Relaxed structures: Fm-3m KBr(110) on F-43m YPtSb(110)

1 cell of KBr(110) on 1 of YPtSb(110), with [1-10] along [1-10]; the film is strained by +0.3% and +0.3% in the plane and −0.1% along its normal. The learned potential PET-MAD placed the film on the substrate, for up to three pairs of terminations. DFT then relaxed up to 6 Å on each side of the interface, with the rest of the substrate held and the rest of the film rigid, and the same atoms of each slab alone.

The interface (8 Br, 8 K, 10 Pt, 10 Sb and 10 Y atoms), relaxed in r2SCAN+rVV10:
46
Lattice="4.6425 0 0 0 6.5655 0 0 0 53.76" pbc="T T F"
Sb 2.32 6.561 7.021
Y 2.323 3.272 7.121
Pt 0.002 4.957 7.316
Y 0 0.022 9.445
Pt 2.319 1.679 9.425
Sb 4.642 3.266 9.451
Sb 2.321 0 11.763
Y 2.321 3.283 11.763
Pt 0 4.924 11.763
Y 0 0 14.084
Pt 2.321 1.641 14.084
Sb 0 3.283 14.084
Sb 2.321 0 16.405
Y 2.321 3.283 16.405
Pt 0 4.924 16.405
Y 0 0 18.727
Pt 2.321 1.641 18.727
Sb 0 3.283 18.727
Sb 2.321 0 21.048
Y 2.321 3.283 21.048
Pt 0 4.924 21.048
Y 0 0 23.369
Pt 2.321 1.641 23.369
Sb 0 3.283 23.369
Y 2.322 3.303 25.679
Pt 0 5.001 25.713
Sb 2.322 6.534 25.693
Pt 2.322 1.65 27.755
Sb 0.001 3.289 28.068
Y 0 6.537 28.083
Br 2.326 6.533 30.413
K 2.324 3.305 30.674
K 0.005 6.516 32.851
Br 0.004 3.229 32.952
K 2.326 3.229 35.195
Br 2.326 6.512 35.195
Br 0.005 3.229 37.507
K 0.005 6.512 37.507
K 2.326 3.229 39.819
Br 2.326 6.512 39.819
Br 0.005 3.229 42.13
K 0.005 6.512 42.13
K 2.332 3.23 44.487
Br 2.324 6.514 44.452
Br 0.017 3.226 46.714
K 4.641 6.507 46.651

The strained slab of Fm-3m KBr(110) alone (8 Br and 8 K atoms), relaxed in r2SCAN+rVV10:
16
Lattice="4.6425 0 0 0 6.5655 0 0 0 30.24" pbc="T T F"
K 2.324 3.253 7.129
Br 2.336 6.53 7.065
Br 0.005 3.245 9.339
K 0.01 6.527 9.301
K 2.329 3.248 11.656
Br 2.329 6.531 11.656
Br 0.008 3.248 13.968
K 0.008 6.531 13.968
K 2.329 3.248 16.28
Br 2.329 6.531 16.28
Br 0.008 3.248 18.591
K 0.008 6.531 18.591
K 2.334 3.249 20.949
Br 2.327 6.533 20.913
K 0.002 6.526 23.112
Br 0.019 3.245 23.175
